Relaxed structures from a DFT study of the aqueous cleavage of the Si-O bond of Si(OH)3-OAs(OH)2 (a cluster model of arsenic-doped oxide) by acid hydrolysis with H3O⁺; 3 further explicit waters

They can include metastable forms and fragments. Learned potentials proposed many of the starting structures.

The reactants' complex (1 As, 14 H, 10 O and 1 Si atoms, charge +1, singlet), relaxed in B3LYP-D4 in a continuum of water:
26
pbc="F F F"
O 0.199 2.509 0.64
As 0.777 1.603 2.141
O 2.334 0.941 1.459
O -0.063 0.107 1.664
Si -1.553 -0.573 1.596
O -1.329 -2.128 1.155
O -2.33 -0.511 3.032
O -2.541 0.242 0.586
O 2.19 -0.337 -0.923
O 0.453 1.405 -1.667
O -1.546 -0.197 -1.96
O 0.123 -2.188 -1.149
H 0.391 3.46 0.719
H 3.089 1.492 1.731
H -0.772 -2.274 0.349
H -1.884 -0.855 3.82
H -2.331 0.161 -0.373
H -1.048 -1.047 -1.853
H 3.045 -0.411 -1.376
H 2.372 0.06 -0.032
H 1.196 0.725 -1.483
H -0.385 0.849 -1.843
H -2.032 -0.253 -2.797
H 0.323 1.892 -0.777
H 0.949 -1.657 -1.067
H 0.371 -3.014 -1.593

The products' complex (1 As, 14 H, 10 O and 1 Si atoms, charge +1, singlet), relaxed in B3LYP-D4 in a continuum of water:
26
pbc="F F F"
O 0.603 -0.502 -2.031
As 1.251 1.193 -2.404
O -0.13 2.104 -1.655
O 2.169 1.362 -0.857
Si -2.171 -0.132 0.46
O -1.871 -0.857 -0.964
O -1.368 1.285 0.567
O -1.65 -0.995 1.77
O 1.768 -2.098 -0.112
O 1.193 1.376 1.717
O -3.787 -0.008 0.658
O 0.984 -1.112 2.096
H 0.616 -1.025 -2.853
H -0.751 2.387 -2.349
H -0.976 -0.735 -1.37
H -0.943 1.624 -0.267
H -2.165 -1.764 2.06
H 2.732 -2.081 -0.217
H 1.156 -0.084 1.999
H 1.411 -1.502 -0.816
H 1.614 1.42 0.825
H 0.241 1.503 1.512
H 3.079 1.036 -0.97
H -4.326 0.328 -0.074
H -0.016 -1.186 2.055
H 1.336 -1.539 1.219

An intermediate (1 As, 14 H, 10 O and 1 Si atoms, charge +1, singlet), relaxed in B3LYP-D4 in a continuum of water:
26
pbc="F F F"
O -0.618 2.058 1.317
As 0.009 2.301 -0.327
O -1.645 2.738 -0.906
O -0.128 0.449 -0.853
Si -1.383 -0.807 -0.642
O -0.893 -1.595 -2.004
O -2.681 0.192 -0.728
O -0.898 -1.387 0.81
O 0.915 0.043 2.279
O 3.369 0.282 1.054
O 2.207 -0.403 -1.324
O -2.811 -2.322 -0.465
H -0.033 1.419 1.805
H -1.597 3.127 -1.798
H -1.285 -2.464 -2.166
H -2.489 1.144 -0.87
H -0.204 -0.888 1.305
H 0.822 0.097 -1.09
H 1.832 0.112 1.917
H 1.007 -0.192 3.214
H 4.081 -0.299 1.369
H 3.734 1.18 1.104
H 2.726 -0.145 -0.523
H 2.631 0.045 -2.072
H -2.992 -2.567 0.459
H -3.676 -2.121 -0.863
